Relaxed point defects in VCu3S4 (P-43m)

Each is one defect in a periodic cell, named by the atoms that it adds and removes. Nearby atoms may have rearranged, and its site needn't be the most stable one. Unless it was free, the lattice is the bulk crystal's, which may come from another functional.

One S vacancy (Cu24S31V8), relaxed in r2SCAN:
63
Lattice="10.7541 0 0 0 10.7541 0 10.7541 10.7541 10.7541" pbc="T T T"
V 5.331 0.02 0.02
Cu 7.995 0.004 0.004
Cu 5.356 2.699 0.012
V 0.02 5.331 0.02
Cu 8.077 5.337 0.034
Cu 2.699 5.356 0.012
V 5.382 5.382 0.019
Cu 0.004 7.995 0.004
Cu 5.337 8.077 0.034
S 6.626 1.283 1.283
S 9.511 4.043 1.293
S 4.117 4.117 1.307
S 1.283 6.626 1.283
S 6.66 6.66 1.278
S 4.043 9.511 1.293
S 9.464 9.464 1.256
Cu 5.397 5.397 2.707
Cu 10.767 5.356 2.699
Cu 10.712 10.712 2.659
Cu 5.356 10.767 2.699
S 12.047 9.511 4.043
S 9.511 12.047 4.043
S 6.668 4.123 4.123
S 12.061 4.117 4.117
S 9.501 6.645 4.1
S 4.123 6.668 4.123
S 6.645 9.501 4.1
S 4.117 12.061 4.117
Cu 10.788 8.077 5.337
Cu 8.077 10.788 5.337
V 10.774 10.774 5.331
V 5.395 5.395 5.395
Cu 8.084 5.393 5.393
V 10.773 5.382 5.382
Cu 13.462 5.397 5.397
Cu 5.393 8.084 5.393
V 5.382 10.773 5.382
Cu 13.453 10.767 5.356
Cu 5.397 13.462 5.397
Cu 10.767 13.453 5.356
S 9.493 9.493 6.584
S 14.855 9.501 6.645
S 12.037 12.037 6.626
S 9.501 14.855 6.645
S 6.668 6.668 6.668
S 12.032 6.66 6.66
S 6.66 12.032 6.66
S 14.877 14.877 6.668
Cu 10.758 10.758 7.995
Cu 16.091 10.788 8.077
Cu 10.788 16.091 8.077
Cu 16.147 16.147 8.084
S 12.01 9.464 9.464
S 17.338 9.493 9.493
S 9.464 12.01 9.464
S 14.797 12.047 9.511
S 12.047 14.797 9.511
S 17.399 14.855 9.501
S 9.493 17.338 9.493
S 14.855 17.399 9.501
V 10.631 10.631 10.631
Cu 13.414 10.712 10.712
Cu 10.712 13.414 10.712
